Relaxed structures: amorphous SiO2/HfO2 with an oxide layer of 75% Sn and 25% B

Each slab has the added oxide between SiO2 below and HfO2 above. Learned potentials melted, quenched and relaxed it. DFT then relaxed only its middle, for up to 12 steps.

A slab (B2Hf24O111Si24Sn6), relaxed in r2SCAN:
167
Lattice="10.5 0 0 0 10.5 0 0 0 29" pbc="T T F"
O 6.755 5.609 5.191
O 3.919 6.022 5.181
O 9.316 6.219 5.198
O 10.026 8.776 5.197
O 8.464 3.611 5.365
O 1.366 6.71 5.364
O 8.96 0.891 5.58
Si 8.218 5.173 5.764
Si 10.4 7.28 5.765
O 2.693 2.35 5.878
O 5.055 3.831 5.932
Si 5.292 5.45 5.864
O 0.951 0.298 6.045
Si 9.948 10.167 6.048
Si 2.692 6.386 6.215
Si 8.991 2.382 6.284
Si 4.161 2.634 6.55
O 4.995 1.237 6.572
Si 1.38 1.749 6.643
O 0.071 2.704 6.557
O 3.12 7.67 7.109
O 5.401 6.365 7.231
O 5.299 9.043 7.183
O 2.547 5.173 7.308
O 8.339 5.241 7.383
O 10.437 7.407 7.396
O 9.418 9.768 7.546
O 8.08 2.36 7.638
Si 5.199 0.071 7.698
Si 4.609 7.704 7.766
O 3.86 3.095 8.072
O 1.715 1.569 8.207
O 6.625 0.3 8.406
Si 9.597 8.398 8.396
Si 3.162 4.442 8.636
O 3.906 0.121 8.677
O 8.208 7.57 8.665
Si 8.342 5.941 8.824
Si 7.524 1.541 8.905
Si 2.676 0.932 9.316
O 4.41 5.144 9.396
O 4.515 7.707 9.394
O 9.766 5.652 9.626
O 8.746 0.994 9.803
O 2.022 4.325 9.761
O 10.318 8.679 9.801
O 6.616 2.474 9.879
O 7.223 5.567 9.958
O 3.23 2.06 10.301
O 1.768 10.494 10.254
Si 4.374 6.422 10.365
Si 2.234 4.798 11.312
Si 9.899 5.636 11.262
O 3.022 6.246 11.264
Si 8.867 0.762 11.401
Si 10.018 8.664 11.399
Si 6.422 2.474 11.495
O 5.544 6.396 11.499
Si 7.14 5.349 11.642
O 8.745 9.655 11.704
Si 1.235 0.292 11.755
O 10.374 1.205 11.816
O 9.72 7.161 11.836
Si 3.465 2.145 11.889
O 8.687 4.782 11.85
O 0.76 5.037 11.862
O 5.045 1.794 11.986
O 6.314 3.991 12.015
O 7.652 1.575 12.12
O 3.055 3.704 12.211
O 0.769 9.303 12.242
O 2.397 1.093 12.554
O 4.734 9.042 12.894
O 7.231 6.319 13.111
Sn 5.438 7.271 13.351
O 4.332 1.261 14.326
Sn 5.455 10.151 14.403
O 6.606 8.409 14.607
O 4.655 6.294 14.888
O 10.049 6.583 14.865
Sn 8.168 7.088 14.918
O 2.211 7.77 15.237
O 6.861 0.544 15.691
O 9.038 8.853 15.652
Sn 0.423 8.075 15.905
O 4.265 9.718 15.951
Hf 3.442 1.506 16.052
O 1.335 1.739 16.184
O 7.196 5.974 16.22
O 3.115 3.455 16.287
Hf 4.703 4.642 16.278
B 0.444 0.684 16.427
O 9.615 0.84 16.426
O 5.481 2.458 16.393
Sn 3.839 7.796 16.364
O 1.11 9.957 16.63
B 6.309 1.423 16.669
O 3.399 5.933 17.062
Sn 8.221 10.076 17.155
O 5.385 7.801 17.798
O 6.621 0.94 17.928
O 0.366 7.673 17.901
O 3.597 1.05 18.024
Hf 1.358 3.084 17.966
O 5.68 4.819 17.981
O 0.591 4.946 17.959
O 8.055 8.244 18.037
O 9.782 2.97 18.157
Hf 6.971 6.537 18.166
O 2.89 8.211 18.185
Hf 1.951 6.255 18.628
O 0.965 1.186 18.667
Hf 2.019 10.033 18.687
O 2.878 4.151 18.933
O 9.057 10.204 19.03
O 8.609 6.21 19.351
Hf 9.704 8.089 19.516
Hf 5.032 0.916 19.564
Hf 9.707 4.5 19.642
Hf 9.66 1.562 19.671
Hf 4.604 4.675 19.724
Hf 4.544 8.152 19.695
O 3.435 6.443 19.994
O 5.951 6.443 20.046
O 3.542 9.964 19.974
O 5.446 2.83 20.057
O 0.584 6.416 20.145
O 0.772 9.444 20.087
O 6.023 9.761 20.091
O 8.453 3.024 20.214
O 0.726 3.076 20.159
O 4.759 1.119 21.765
O 10.009 1.124 21.763
O 4.763 4.62 21.765
O 10.012 4.625 21.764
O 4.765 8.125 21.768
O 10.016 8.117 21.766
O 2.034 1.118 21.959
O 7.284 1.12 21.962
O 2.038 4.62 21.961
O 7.287 4.62 21.959
O 2.043 8.118 21.959
O 7.29 8.118 21.961
Hf 0.92 2.869 22.246
Hf 6.169 2.87 22.249
Hf 0.922 6.37 22.249
Hf 6.173 6.369 22.25
Hf 0.922 9.867 22.245
Hf 6.171 9.868 22.25
Hf 3.505 1.118 23.348
Hf 8.754 1.12 23.347
Hf 3.505 4.617 23.349
Hf 8.757 4.62 23.349
Hf 8.759 8.118 23.349
Hf 3.508 8.118 23.351
O 4.796 2.869 23.718
O 10.047 2.872 23.715
O 4.8 6.367 23.718
O 10.051 6.369 23.721
O 4.8 9.87 23.723
O 10.049 9.871 23.713
O 2.356 2.867 23.775
O 7.606 2.871 23.776
O 2.359 6.369 23.779
O 7.61 6.369 23.778
O 2.358 9.867 23.775
O 7.609 9.868 23.776

A slab (B2Hf24O111Si24Sn6), relaxed in r2SCAN:
167
Lattice="10.5 0 0 0 10.5 0 0 0 29" pbc="T T F"
O 10.09 9.16 5.129
O 9.346 1.275 5.213
O 10.116 6.56 5.199
O 9.196 4.045 5.345
O 2.081 8.043 5.439
Si 0.441 7.893 5.71
O 7.469 5.895 5.879
Si 9.2 10.285 5.905
Si 9.087 5.543 5.99
O 4.703 9.292 6.029
O 7.614 9.796 6.001
Si 9.341 2.633 6.134
O 5.853 1.203 6.195
O 4.55 5.86 6.186
Si 3.198 8.731 6.511
Si 6.062 10.117 6.54
O 5.995 3.833 6.656
Si 6.083 5.442 6.652
O 0.166 2.857 7.036
Si 6.465 2.39 7.138
O 8.076 2.392 7.114
O 2.293 9.936 7.105
O 10.027 10.475 7.31
Si 3.392 6.002 7.387
O 0.282 7.858 7.352
O 1.754 5.787 7.453
O 9.614 5.577 7.567
O 3.493 7.612 7.663
Si 1.002 10.329 8.005
O 6.267 6.156 8.095
Si 0.398 6.431 8.162
O 6.15 9.936 8.157
O 3.85 4.76 8.357
O 1.461 1.271 8.586
Si 0.568 2.601 8.578
O 6.029 2.026 8.656
O 1.417 3.829 9.101
Si 6.401 0.561 9.311
O 0.803 9.562 9.44
O 9.732 2.594 9.457
Si 2.924 4.145 9.508
O 7.986 0.6 9.621
Si 6.503 6.207 9.737
O 0.515 6.566 9.75
O 7.838 7.088 10.057
O 3.557 2.887 10.227
Si 8.91 1.636 10.437
O 6.762 4.758 10.456
O 2.796 5.395 10.48
O 5.224 6.885 10.501
O 5.643 0.204 10.683
Si 1.706 6.521 10.842
O 2.703 7.797 10.902
Si 0.268 9.806 10.956
O 9.982 0.717 11.219
O 9.809 8.537 11.225
O 8.057 2.597 11.403
Si 8.372 7.839 11.408
Si 4.159 7.463 11.597
Si 6.883 3.685 11.674
O 7.313 8.988 11.745
Si 3.931 2.777 11.801
O 5.514 2.881 11.824
Si 5.973 9.831 12.035
O 1.389 9.854 12.115
O 3.454 1.341 12.301
O 1.276 5.998 12.318
O 4.732 8.811 12.252
O 8.512 6.766 12.611
O 3.162 3.919 12.658
O 3.833 6.443 12.85
Si 2.612 5.384 13.119
O 7.15 4.244 13.178
Sn 1.942 0.76 13.327
O 6.272 0.17 13.356
O 0.929 2.315 13.972
Sn 9.136 6.602 14.442
O 2.051 5.158 14.599
O 3.72 0.083 14.7
O 5.307 2.449 14.688
O 9.32 4.631 14.816
Hf 7.45 3.52 14.952
O 1.489 10.147 14.973
O 0.245 7.399 15.136
Sn 5.728 0.503 15.207
Hf 0.827 3.737 15.261
B 2.797 9.849 15.34
O 7.669 1.557 15.446
O 7.747 7.031 15.727
O 5.938 9.176 16.126
O 9.232 9.526 16.079
O 2.881 8.842 16.245
O 6.171 4.201 16.305
Sn 4.411 2.968 16.366
O 9.921 2.902 16.531
O 2.393 3.114 16.471
Hf 0.618 8.794 16.46
Hf 9.118 0.969 16.862
O 4.867 1.156 17.106
O 4.183 6.261 17.144
Sn 7.75 8.481 17.108
Sn 4.571 8.139 17.212
O 0.437 0.27 17.646
O 0.781 4.996 17.877
O 7.68 10.402 17.874
O 0.802 7.752 18.042
O 7.898 5.119 18.105
Hf 5.734 5.274 18.054
O 4.29 3.837 18.169
O 6.296 7.385 18.174
Hf 9.544 3.964 18.326
O 8.585 2.184 18.463
Hf 2.26 3.688 18.596
O 4.009 9.361 18.673
O 8.746 7.928 18.768
O 2.779 1.857 19.25
O 0.475 2.818 19.288
Hf 4.616 0.97 19.364
O 6.102 2.158 19.486
Hf 1.053 6.485 19.538
Hf 0.847 0.867 19.557
B 3.01 8.935 19.552
Hf 7.653 0.864 19.696
Hf 7.88 6.467 19.692
O 2.666 7.689 19.798
O 2.381 5.028 20.026
O 6.148 5.372 20.007
O 9.645 5.371 20.018
O 9.58 0.094 20.148
O 2.408 10.054 20.121
O 6.057 10.199 20.146
O 0.822 1.116 21.764
O 4.334 1.111 21.768
O 7.834 1.115 21.765
O 0.817 6.364 21.761
O 4.333 6.361 21.762
O 7.822 6.366 21.764
O 0.823 3.84 21.954
O 4.326 3.835 21.952
O 7.823 3.839 21.956
O 0.828 9.091 21.95
O 4.331 9.088 21.956
O 7.829 9.089 21.961
Hf 2.574 4.954 22.242
Hf 6.075 4.958 22.247
Hf 9.572 4.958 22.245
Hf 2.579 10.207 22.247
Hf 6.082 10.206 22.25
Hf 9.579 10.21 22.247
Hf 0.824 2.373 23.346
Hf 4.327 2.373 23.347
Hf 7.826 2.373 23.347
Hf 0.825 7.624 23.341
Hf 4.328 7.62 23.344
Hf 7.828 7.621 23.348
O 2.576 1.082 23.714
O 6.082 1.083 23.719
O 9.579 1.082 23.721
O 2.575 6.331 23.706
O 6.077 6.331 23.72
O 9.572 6.332 23.716
O 2.575 3.522 23.772
O 6.072 3.524 23.776
O 9.574 3.525 23.774
O 2.576 8.771 23.772
O 6.076 8.773 23.777
O 9.582 8.774 23.774

A slab (B2Hf24O111Si24Sn6), relaxed in r2SCAN:
167
Lattice="10.5 0 0 0 10.5 0 0 0 29" pbc="T T F"
O 8.869 8.301 5.192
O 10.175 5.834 5.313
O 0.759 0.532 5.45
O 6.502 7.397 5.439
O 6.655 10.052 5.442
O 0.396 3.266 5.495
O 6.299 2.237 5.579
O 8.28 4 5.594
O 0.887 8.255 5.754
Si 7.415 8.677 5.837
Si 10.03 7.358 5.88
Si 9.808 4.388 5.988
O 5.803 4.938 5.991
Si 6.811 3.659 6.185
Si 0.844 1.93 6.3
Si 6.358 0.833 6.423
Si 0.954 9.727 6.435
Si 6.037 6.415 6.635
O 2.39 1.992 6.863
O 4.859 0.7 7.139
O 2.43 9.941 7.103
O 7.738 0.859 7.322
O 4.779 7.23 7.276
O 9.678 7.114 7.443
O 10.222 1.77 7.5
O 7.6 8.695 7.479
O 10.159 9.803 7.457
Si 3.263 0.778 7.574
O 9.866 4.404 7.603
O 6.827 3.411 7.782
O 7.197 6.24 7.793
Si 9.21 0.554 7.969
Si 8.287 7.394 8.211
O 2.878 5.903 8.344
O 4.265 3.652 8.601
Si 3.914 7.117 8.62
Si 10.443 3.417 8.686
O 1.519 3.524 8.758
O 3.351 0.981 9.14
Si 5.87 3.283 9.12
Si 2.857 4.489 9.127
O 3.304 8.483 9.23
O 9.12 0.646 9.562
O 8.486 7.23 9.743
O 5.908 1.817 9.866
O 9.458 3.291 9.904
O 1.124 0.333 10.02
O 4.694 6.78 10.004
O 6.845 4.151 10.174
Si 2.669 0.502 10.525
O 2.367 4.937 10.604
Si 10.194 0.114 10.705
O 9.979 9.058 10.751
Si 8.161 3.554 10.925
Si 3.911 8.157 10.876
O 0.076 6.624 11.144
Si 9.302 7.656 11.071
O 3.427 9.798 11.27
Si 6.339 1.315 11.409
O 2.587 1.772 11.533
Si 1.624 6.127 11.501
O 6.784 10.267 11.543
O 2.648 7.354 11.632
O 7.753 2.158 11.659
O 5.262 8.223 11.88
O 8.035 7.87 12.061
O 10.163 0.837 12.176
O 8.817 4.355 12.173
Si 6.69 8.808 12.364
O 5.293 1.867 12.483
O 1.329 5.326 12.838
B 0.182 0.107 13.314
Sn 3.463 1.857 13.252
O 10.242 9.33 13.411
Sn 9.146 3.277 13.773
O 6.77 9.037 13.944
O 1.014 0.792 14.144
O 2.776 3.487 14.084
Si 1.731 4.673 14.243
O 0.165 4.15 14.723
O 3.789 0.737 14.768
O 7.556 2.259 14.807
O 8.11 4.494 15.014
O 8.708 7.154 15.102
O 2.202 5.876 15.176
Sn 10.29 8.427 15.182
O 1.792 8.696 15.155
B 7.131 3.556 15.326
O 5.207 7.101 15.714
Sn 6.883 8.152 15.73
Sn 2.245 0.111 15.816
O 5.996 3.757 15.971
Hf 3.27 7.42 15.993
O 9.498 9.885 16.171
Hf 9.589 5.547 16.327
O 6.018 9.823 16.38
Sn 6.576 1.131 16.657
O 3.425 9.364 16.937
O 0.01 7.27 16.977
O 1.382 1.262 17.117
O 0.472 4.654 17.355
O 7.667 2.674 17.455
O 4.812 1.415 17.649
O 8.072 5.365 17.618
O 2.761 6.762 17.721
O 7.815 7.995 17.661
O 7.878 0.325 18.023
Hf 6.352 4.207 18.018
Hf 9.301 9.384 18.093
O 0.903 9.457 18.405
O 4.427 4.331 18.482
O 5.29 7.854 18.557
Hf 4.438 9.612 18.742
Hf 1.088 1.006 19.045
Hf 1.265 7.591 19.097
O 10.053 2.599 19.162
Hf 0.836 4.178 19.17
Hf 4.2 6.384 19.238
Hf 8.152 6.658 19.239
Hf 8.191 1.793 19.318
O 2.296 2.774 19.294
Hf 4.32 2.249 19.39
O 9.667 7.94 19.527
O 2.966 0.391 19.649
O 6.351 2.887 19.56
O 6.307 5.665 19.637
O 9.639 0.238 19.733
O 3.005 8.236 19.709
O 5.827 0.177 19.773
O 9.692 5.357 19.776
O 2.316 5.543 19.806
O 0.901 1.49 21.379
O 4.404 1.486 21.378
O 7.909 1.489 21.382
O 0.905 6.741 21.391
O 4.407 6.736 21.387
O 7.912 6.738 21.386
O 0.908 4.214 21.587
O 4.404 4.209 21.576
O 7.909 4.212 21.581
O 0.909 9.461 21.578
O 4.41 9.459 21.573
O 7.913 9.461 21.576
Hf 2.659 0.076 21.858
Hf 6.161 0.076 21.862
Hf 9.66 0.08 21.864
Hf 2.657 5.327 21.874
Hf 6.157 5.327 21.867
Hf 9.659 5.33 21.875
Hf 0.906 2.738 22.969
Hf 4.405 2.738 22.964
Hf 7.907 2.741 22.968
Hf 0.909 7.994 22.974
Hf 4.41 7.992 22.968
Hf 7.911 7.992 22.969
O 2.655 1.445 23.329
O 6.156 1.445 23.334
O 9.657 1.448 23.339
O 2.659 6.699 23.345
O 6.162 6.697 23.339
O 9.658 6.7 23.349
O 2.659 3.887 23.401
O 6.153 3.887 23.391
O 9.656 3.889 23.401
O 2.662 9.142 23.392
O 6.16 9.139 23.39
O 9.66 9.143 23.396

A slab (B2Hf24O111Si24Sn6), relaxed in r2SCAN:
167
Lattice="10.5 0 0 0 10.5 0 0 0 29" pbc="T T F"
O 4.819 0.511 5.242
O 2.461 5.691 5.405
O 5.513 8.206 5.394
O 7.657 6.452 5.547
O 1.726 8.403 5.509
O 7.354 10.024 5.51
O 10.147 10.12 5.482
O 2.208 0.648 5.57
O 3.628 3.132 5.596
O 5.112 5.533 5.582
O 10.402 6.494 5.776
Si 5.764 9.775 5.837
Si 3.611 1.467 5.918
Si 3.704 4.766 6.008
Si 6.106 6.777 5.986
Si 1.471 6.856 6.043
Si 1.202 9.896 5.988
Si 8.765 9.824 6.326
Si 8.962 6.721 6.518
O 8.879 8.307 6.923
O 5.441 9.821 7.444
O 8.666 0.412 7.516
O 3.866 1.414 7.519
O 3.632 4.993 7.629
O 6.324 6.992 7.591
O 1.096 9.805 7.593
O 8.414 3.063 7.664
O 1.766 6.825 7.652
O 8.94 5.704 7.797
Si 5.03 0.634 8.336
Si 7.987 1.631 8.313
O 6.371 1.542 8.386
Si 3.048 6.274 8.474
Si 8.961 4.293 8.594
O 1.307 1.625 8.745
O 4.09 7.516 8.672
Si 1.061 0.036 9.018
O 0.04 3.918 8.954
Si 5.582 6.948 9.027
Si 0.966 2.867 9.732
O 5.44 5.436 9.686
O 4.773 0.336 9.883
O 8.393 1.596 9.88
O 2.233 9.918 9.941
O 10.236 10.352 9.949
O 8.201 4.399 9.99
O 2.46 6.023 9.96
O 6.349 7.833 10.123
O 2.261 3.55 10.373
O 5.035 2.889 10.587
Si 9.587 1.069 10.834
O 0.196 2.235 10.999
Si 5.247 4.446 10.983
Si 4.819 1.384 11.14
Si 2.441 4.957 11.166
O 8.296 6.559 11.414
Si 8.073 4.945 11.497
Si 7.144 7.704 11.522
Si 2.607 10.176 11.472
O 3.335 1.097 11.765
O 3.932 4.91 11.82
O 6.562 4.543 11.922
O 7.665 9.135 11.936
O 3.468 8.89 11.984
O 9.123 0.892 12.348
O 5.888 1.001 12.254
O 1.293 5.253 12.262
O 1.28 10.204 12.448
O 9.068 4.284 12.585
O 6.208 7.062 12.731
Sn 7.468 0.257 13.072
Si 3.498 8.53 13.554
Sn 10.484 5.016 13.701
B 1.373 10.017 13.79
O 2.915 7.088 13.943
B 5.906 7.557 13.927
O 5.059 8.642 14.039
O 9.361 6.614 14.344
O 2.61 9.677 14.349
O 7.993 9.439 14.577
O 0.246 10.075 14.562
O 7.206 1.39 14.722
O 6.467 7.184 15.144
Sn 9.761 8.47 15.064
O 1.244 4.861 15.258
O 9.341 4.151 15.432
Hf 2.584 6.389 15.788
Sn 8.123 2.559 15.903
O 6.846 4.199 15.855
Hf 8.078 5.862 15.998
O 0.817 7.726 16.09
Sn 6.753 9.055 16.092
O 5.069 10.28 16.062
O 4.074 5.173 16.279
O 3.626 7.978 16.492
O 8.47 7.926 16.568
O 9.947 2.035 16.73
Si 3.819 9.506 16.854
Hf 0.293 4.062 17.137
Hf 5.388 4.333 17.363
O 9.612 5.807 17.356
O 2.439 10.167 17.504
O 7.176 2.395 17.745
O 6.781 5.966 17.692
O 7.262 10.048 17.745
O 4.542 2.514 17.767
O 1.712 5.929 17.768
O 1.686 2.673 17.857
Hf 0.212 7.484 18.048
O 10.161 9.494 18.049
Hf 0.527 0.843 18.117
O 4.712 9.539 18.266
Hf 5.628 0.894 18.352
O 9.69 3.719 18.797
O 4.224 4.631 19.105
O 9.414 0.941 19.397
Hf 3.046 2.787 19.357
O 9.179 7.565 19.378
Hf 8.383 9.574 19.381
Hf 8.261 2.647 19.492
Hf 2.909 6.123 19.492
Sn 7.621 6.306 19.471
Hf 3.124 9.566 19.562
O 4.139 0.974 19.74
O 1.45 7.917 19.683
O 1.596 0.829 19.842
O 3.943 7.756 19.773
O 6.9 0.884 19.929
O 7.066 4.408 19.906
O 1.808 4.371 20.007
O 6.836 8.078 19.954
O 2.784 2.654 21.558
O 8.037 2.655 21.576
O 2.779 6.153 21.558
O 8.032 6.158 21.575
O 2.785 9.667 21.559
O 8.04 9.664 21.576
O 0.254 2.654 21.762
O 5.511 2.657 21.768
O 0.252 6.153 21.759
O 5.506 6.158 21.762
O 0.257 9.656 21.764
O 5.512 9.659 21.767
Hf 1.372 0.906 22.044
Hf 1.368 4.404 22.042
Hf 1.366 7.905 22.041
Hf 6.626 0.908 22.061
Hf 6.622 4.407 22.058
Hf 6.621 7.907 22.059
Hf 4.031 2.656 23.149
Hf 4.03 6.156 23.146
Hf 4.034 9.659 23.147
Hf 9.288 2.652 23.159
Hf 9.286 6.152 23.158
Hf 9.291 9.655 23.159
O 2.74 0.911 23.52
O 7.995 0.907 23.538
O 2.737 4.408 23.515
O 7.99 4.406 23.532
O 2.737 7.908 23.51
O 7.991 7.907 23.532
O 5.18 0.906 23.581
O 10.438 0.903 23.579
O 5.177 4.409 23.576
O 10.433 4.403 23.577
O 5.176 7.907 23.578
O 10.434 7.901 23.574

A slab (B2Hf24O111Si24Sn6), relaxed in r2SCAN:
167
Lattice="10.5 0 0 0 10.5 0 0 0 29" pbc="T T F"
O 3.032 5.545 5.181
O 1.016 7.548 5.215
O 3.666 2.724 5.257
O 10.329 9.98 5.406
O 8.821 7.913 5.482
O 4.324 0.111 5.642
O 6.169 8.656 5.606
O 1.853 0.997 5.788
O 6.963 6.157 5.846
O 3.54 8.05 5.843
O 9.912 2.078 5.902
Si 3.625 4.202 5.947
Si 2.386 6.914 5.862
Si 10.304 8.427 5.884
Si 3.38 1.358 6.109
Si 7.364 7.682 6.149
Si 0.332 0.782 6.224
Si 4.714 9.126 6.187
O 7.902 3.769 6.334
O 5.187 4.408 6.314
O 10.488 4.592 6.626
Si 6.7 4.818 6.691
Si 9.413 3.357 6.769
O 2.556 3.998 7.17
O 1.871 6.428 7.346
O 10.494 8.426 7.514
Si 1.29 4.928 7.582
O 3.558 1.579 7.716
O 7.48 7.823 7.749
O 0.295 0.471 7.828
O 4.841 9.188 7.788
O 9.469 2.91 8.33
O 6.757 5.049 8.303
Si 10.331 9.633 8.603
O 4.723 3.605 8.93
Si 4.152 2.079 9.131
O 0.923 4.529 9.098
Si 7.717 8.33 9.255
O 8.887 9.464 9.266
Si 5.043 9.62 9.337
O 5.022 0.745 9.533
Si 5.58 4.909 9.451
Si 10.082 3.74 9.571
O 4.497 6.128 9.687
O 6.492 9.176 9.812
O 0.936 9.493 9.777
O 9.004 4.835 9.929
O 7.875 7.084 10.245
O 4.042 8.725 10.254
O 2.036 7.162 10.377
O 3.273 2.286 10.502
Si 3.657 7.171 10.645
O 10.389 2.747 10.797
O 6.497 4.877 10.795
Si 7.973 5.594 10.884
Si 1.116 8.386 10.922
O 10.197 7.881 11.457
Si 3.836 2.036 11.999
O 6.899 0.335 12.12
O 9.735 0.552 12.135
Si 9.682 2.165 12.122
O 5.374 2.514 12.225
O 8.135 2.68 12.239
O 3.78 6.824 12.227
O 1.858 9.047 12.244
O 3.762 0.451 12.334
O 8.62 5.542 12.358
Si 6.79 1.844 12.679
O 7.744 8.011 12.957
Sn 8.398 9.912 13.027
O 2.803 2.72 13.058
Sn 9.659 7.019 13.137
Si 2.789 10.004 13.156
O 0.15 2.63 13.372
Sn 2.712 7.195 13.897
Si 1.578 2.185 13.963
O 9.994 9.018 14.038
O 1.749 0.486 14.077
O 0.831 6.408 14.072
O 3.566 8.995 14.126
O 6.91 1.742 14.315
O 6.156 5.758 14.292
Sn 7.054 7.435 14.746
O 7.446 9.932 14.801
O 3.236 5.708 14.982
O 8.908 6.659 15.072
B 7.089 0.712 15.225
O 1.657 2.683 15.491
Hf 0.391 9.912 15.63
Sn 4.941 5.143 15.695
O 9.942 1.103 15.847
O 4.782 3.131 15.791
O 1.71 8.04 15.834
Hf 0.182 6.578 16.231
O 5.893 7.65 16.271
O 6.96 1.025 16.531
O 9.876 8.512 16.812
Sn 3.004 2.975 16.919
O 0.21 4.7 16.903
Hf 9.999 2.676 17.102
O 3.379 4.848 17.402
O 5.994 4.877 17.398
O 1.485 10.211 17.364
Hf 6.319 2.697 17.463
O 8.209 3.548 17.549
B 8.854 8.05 17.6
O 8.869 6.698 17.841
O 4.324 9.62 17.841
Hf 2.548 8.397 17.859
O 7.838 8.9 17.924
O 4.408 2.178 18.058
O 1.302 2.769 18.119
O 1.236 6.762 18.126
Hf 5.814 8.182 18.2
O 4.052 7.121 18.457
O 9.632 1.372 18.633
Hf 1.105 4.902 18.912
Hf 7.884 5.164 19.004
O 6.546 1.434 19.061
Hf 4.623 5.274 19.095
Hf 8.121 0.056 19.211
Hf 1.047 0.44 19.249
Hf 4.579 0.552 19.266
O 6.426 6.604 19.289
O 6.267 4.018 19.625
O 9.76 4.409 19.58
O 2.323 9.175 19.628
O 2.769 1.217 19.68
O 2.845 4.38 19.737
O 6.211 9.522 19.697
O 9.828 9.568 19.697
O 1.005 0.086 21.298
O 4.512 0.088 21.293
O 8.015 0.082 21.302
O 1.002 5.333 21.299
O 4.511 5.333 21.295
O 8.007 5.332 21.298
O 1.006 2.809 21.487
O 4.509 2.811 21.488
O 8.006 2.804 21.487
O 1.01 8.061 21.49
O 4.514 8.063 21.478
O 8.016 8.058 21.49
Hf 2.756 3.929 21.78
Hf 6.26 3.929 21.782
Hf 9.755 3.928 21.78
Hf 2.763 9.18 21.776
Hf 6.266 9.181 21.776
Hf 9.763 9.181 21.787
Hf 1.008 1.344 22.879
Hf 4.51 1.346 22.877
Hf 8.008 1.344 22.883
Hf 1.007 6.595 22.879
Hf 4.51 6.598 22.872
Hf 8.009 6.593 22.88
O 2.764 0.056 23.244
O 6.26 0.057 23.246
O 2.758 5.308 23.244
O 9.763 0.055 23.259
O 2.757 2.497 23.307
O 6.258 2.498 23.311
O 9.757 2.496 23.308
O 6.26 5.307 23.25
O 9.757 5.304 23.25
O 2.763 7.747 23.301
O 6.258 7.748 23.302
O 9.76 7.746 23.315
